Relaxed surfaces of SnCoMnF6 (R3)

Miller indices refer to the conventional cell with roughly a = 5.8 Å, c = 14.7 Å. A slab's termination, or an adsorbate's site, needn't be the most stable one. Unless it was free, the lattice is the bulk crystal's, which may come from another functional.

A (01-15) slab (10 Co, 60 F, 10 Mn and 10 Sn atoms, net moment 20 μB), relaxed in r2SCAN with the first 32 atoms held:
90
Lattice="9.9832 0 0 -3.3033 11 0 0 0 26.6756" pbc="T T F"
F 5.65 0.385 11.19
F 3.999 5.885 11.19
Co 6.753 2.028 11.61
Co 5.102 7.528 11.61
F 7.744 3.823 11.862
F 6.092 9.323 11.862
F 8.254 0.695 12.098
F 6.602 6.195 12.098
F 2.725 3.463 12.292
F 1.073 8.963 12.292
Sn 3.681 1.105 12.682
Sn 2.029 6.605 12.682
Mn 0.175 0.052 12.967
Mn -1.477 5.552 12.967
F 5.621 1.974 13.337
F 3.969 7.474 13.337
F 0.362 4.772 13.377
F -1.29 10.272 13.377
F 0.695 1.895 13.669
F -0.956 7.395 13.669
Co 1.798 3.538 14.089
Co 0.147 9.038 14.089
F 2.789 5.333 14.341
F 1.137 10.833 14.341
F 3.299 2.205 14.577
F 1.647 7.705 14.577
F 7.753 4.973 14.771
F 6.101 10.473 14.771
Sn 8.709 2.615 15.161
Sn 7.057 8.115 15.161
Mn 5.203 1.562 15.446
Mn 3.551 7.062 15.446
F 7.594 2.578 6.574
Sn 0.404 9.196 6.939
F 1.32 5.777 7.461
Sn 2.15 3.787 7.631
F -0.615 10.852 7.561
Mn 8.632 2.686 8.084
F -0.691 7.883 8.279
F 0.404 1.759 8.405
F 1.772 9.679 8.374
F 3.868 4.545 8.507
F -1.037 4.634 8.727
F -2.762 9.876 9.047
Co 0.28 6.083 9.114
Co 1.769 0.514 9.269
F 2.883 2.167 9.439
F 1.488 4.423 9.609
F 7.71 2.084 9.826
F 1.326 7.447 10
F 6.361 7.481 9.964
Mn -1.763 8.385 10.039
Sn 6.806 5.043 10.174
F -0.428 9.962 10.217
Sn 5.27 10.655 10.155
Mn 1.76 9.461 10.437
Mn 3.421 3.987 10.478
F -1.164 6.428 10.706
F 0.529 0.589 10.926
F 5.347 3.344 10.939
F 3.723 8.806 10.862
F 0.69 3.533 15.832
F -0.946 8.992 15.829
F 7.079 0.824 15.906
F 5.396 6.368 15.925
F 5.791 3.391 16.116
F 4.057 8.941 16.185
Co 6.832 5.049 16.578
Co 5.247 10.596 16.608
F 9.515 1.401 16.816
F 7.836 6.878 16.826
F 4.161 1.018 17.089
F 8.348 3.727 17.083
F 6.75 9.227 17.076
F 2.556 7.069 17.254
Sn 2.462 9.383 17.787
Mn 0.227 3.218 17.871
Mn -1.325 8.607 17.869
Sn 3.924 4.238 17.979
F 5.82 4.94 18.315
F 4.221 10.371 18.309
Co 3.082 1.097 18.657
F 0.731 4.891 18.772
F 0.064 7.572 18.793
F -0.81 10.297 18.808
F 1.429 2.024 18.863
Co 1.702 6.541 19.076
F 4.143 2.624 19.307
F 3.298 5.461 19.535
F 2.638 8.264 19.522

A (01-15) slab (5 Co, 30 F, 5 Mn and 5 Sn atoms, net moment 10 μB), relaxed in r2SCAN with the first 16 atoms held:
45
Lattice="5.7426 0 0 2.8713 9.5614 0 0 0 26.4817" pbc="T T F"
F 6.999 8.895 10.996
Co 2.871 0.862 11.416
F 1.437 2.327 11.668
F 4.58 1.916 11.904
F 3.209 6.978 12.098
Sn 5.743 7.215 12.488
Mn 5.743 3.555 12.773
F 5.469 9.323 13.143
F 7.019 5.091 13.183
F 4.128 4.584 13.475
Co 2.871 6.113 13.896
F 7.179 7.577 14.147
F 4.58 7.166 14.383
F 6.081 2.667 14.577
Sn 2.871 2.904 14.967
Mn 5.743 8.805 15.252
Sn 3.081 6.461 7.183
F 6.871 5.727 7.469
F 3.787 4.601 8.174
F 8.042 8.023 8.335
F 6.753 3.494 9.132
Co 5.741 5.257 9.084
F 4.459 6.827 9.075
F 3.186 1.947 9.733
Sn 5.703 1.595 9.999
Mn 2.864 3.965 9.96
F 1.815 5.767 10.057
Mn 2.831 7.701 10.291
F 4.796 4.318 10.667
F 4.111 9.398 10.675
F 4.103 0.875 15.563
F 2.6 5.088 15.606
F 1.353 0.457 15.764
Co 5.75 1.817 16.381
F 4.28 3.301 16.599
F 1.742 2.925 16.84
F 5.957 7.757 16.934
Mn 2.847 4.574 17.663
Sn 2.909 8.284 17.788
F 5.53 0.774 18.036
F 7.022 5.382 18.515
F 4.26 5.637 18.51
Co 5.774 6.862 18.726
F 4.426 8.25 19.198
F 7.294 7.99 19.318

A (11-23) slab (5 Co, 30 F, 5 Mn and 5 Sn atoms, net moment 10 μB), relaxed in r2SCAN with the first 17 atoms held:
45
Lattice="5.806 0 0 2.84 9.5325 0 0 0 26.5946" pbc="T T F"
F 5.422 4.604 11.057
Sn 3.236 4.225 11.218
F 4.118 9.164 11.272
Co 2.84 0.884 11.564
F 4.272 2.351 11.819
F 1.613 2.414 12.059
F 2.855 6.622 12.076
Mn 5.854 3.445 12.864
F 4.001 4.533 13.284
F 2.582 0.261 13.517
F 7.084 4.821 13.732
Sn 3.236 9.414 13.677
Co 2.84 6.073 14.023
F 4.272 7.54 14.278
F 5.821 2.278 14.536
F 7.419 7.603 14.518
Mn 5.854 8.634 15.323
F 3.545 1.339 7.155
Mn 2.798 2.904 8.06
F 1.233 4.046 8.273
Sn 6.253 9.083 8.519
F 8.308 9.098 8.607
F 4.287 4.023 8.753
Co 5.808 5.319 9.172
F 7.218 6.635 9.368
F 4.381 6.626 9.514
F 2.819 1.501 9.606
Mn 2.899 7.795 10.293
F 6.862 9.011 10.749
F 1.087 0.161 15.781
F 2.703 5.39 15.989
Sn 6.342 4.934 16.056
F 4.054 0.632 16.206
Co 5.774 1.72 16.504
F 1.5 3.136 16.717
F 4.694 3.395 16.919
F 5.793 7.622 17.057
Mn 3.162 4.341 17.934
F 7.103 5.326 18.256
F 5.32 1.067 18.381
Sn 3.279 0.73 18.503
F 4.326 5.735 18.843
Co 5.897 6.799 18.811
F 3.215 2.766 19.194
F 6.587 8.32 19.688

A (0001) slab (3 Co, 18 F, 3 Mn and 3 Sn atoms, net moment 6 μB), relaxed in r2SCAN with the first 11 atoms held:
27
Lattice="5.7426 0 0 -2.8713 4.9733 0 0 0 27.9082" pbc="T T F"
Sn 0 0 11.236
Co 0 3.316 11.906
F -0.274 1.501 12.855
F 1.709 3.986 12.855
F -1.435 4.46 12.855
Mn 0 0 14.425
F 4.128 0.542 15.546
F 1.277 1.127 15.546
F 3.209 3.304 15.546
Sn 0 3.316 16.002
Co 2.871 1.658 16.673
F 1.809 0.361 8.381
F 4.525 1.386 8.381
F 2.28 3.226 8.381
Co 0 0 8.491
Mn 2.871 1.658 9.542
F 3.306 0.025 10.867
F 1.24 2.097 10.867
F 4.068 2.851 10.867
F -1.148 2.311 17.658
F 1.444 2.823 17.658
F -0.296 4.812 17.658
Mn 0 3.316 19.159
F 3.265 0.009 20.394
F 1.247 2.141 20.394
F 4.102 2.823 20.394
Sn 2.871 1.658 21.522

A (01-12) slab (3 Co, 18 F, 3 Mn and 3 Sn atoms, net moment 6 μB), relaxed in r2SCAN with the first 9 atoms held:
27
Lattice="5.7426 0 0 0 5.806 0 0 0 24.7693" pbc="T T F"
F 2.597 2.582 11.223
F 0.338 0.015 11.279
Sn 2.871 0.396 11.53
F 4.308 1.432 12.876
F 4.148 4.579 13.066
Co 0 0 13.274
F 1.709 1.161 13.265
Mn 2.871 3.014 13.351
F 1.257 4.244 13.547
F 3.424 2.95 7.261
Sn 5.512 3.266 7.345
F 5.372 5.343 7.267
F 1.329 1.558 9.047
F 1.58 4.331 8.991
Co 2.865 2.821 9.171
Mn 0.06 5.798 9.241
F 4.673 3.86 9.282
F 4.098 1.187 9.558
F 5.521 5.539 15.346
F 3.433 3.046 15.365
Sn 5.728 3.394 15.607
F 1.476 4.363 17.121
Co 2.944 2.895 17.333
Mn 0.06 0.207 17.386
F 4.602 4.227 17.387
F 1.459 1.617 17.6
F 4.326 1.515 17.692

A (11-20) slab (4 Co, 24 F, 4 Mn and 4 Sn atoms, net moment 8 μB), relaxed in r2SCAN with the first 14 atoms held:
36
Lattice="5.806 0 0 0.1261 8.1653 0 0 0 25.9453" pbc="T T F"
F 2.582 6.026 11.352
Co 2.84 3.995 11.626
Sn 0.396 6.334 11.626
Mn 3.014 8.155 11.626
F 2.855 2 11.964
F 1.278 4.268 12.883
F 4.579 7.87 12.903
F 1.432 7.68 13.063
F 4.001 3.986 13.335
F 5.422 1.944 14.223
Sn 3.236 2.251 14.497
Mn 5.854 4.072 14.497
Co 5.806 8.078 14.497
F 5.821 6.083 14.835
F 1.023 4.037 7.283
F 3.721 4.232 7.771
Sn 2.35 2.708 8.106
F 5.726 1.953 8.488
Mn 5.47 4.344 8.791
F 5.781 6.419 8.842
Co 5.503 0.166 9.056
F 3.776 0.153 9.838
F 1.664 3.778 9.84
F 4.455 4.008 10.494
F 1.107 8.155 10.561
F 4.059 0.317 15.734
F 1.552 3.819 15.832
F 4.338 3.587 15.924
F 1.167 8.059 16.281
Co 2.898 4.113 17.19
Mn 2.982 0.303 17.505
F 2.965 5.971 17.456
F 2.847 2.326 17.839
Sn 0.445 6.658 17.752
F 4.883 8.077 18.384
F 1.719 7.846 18.852
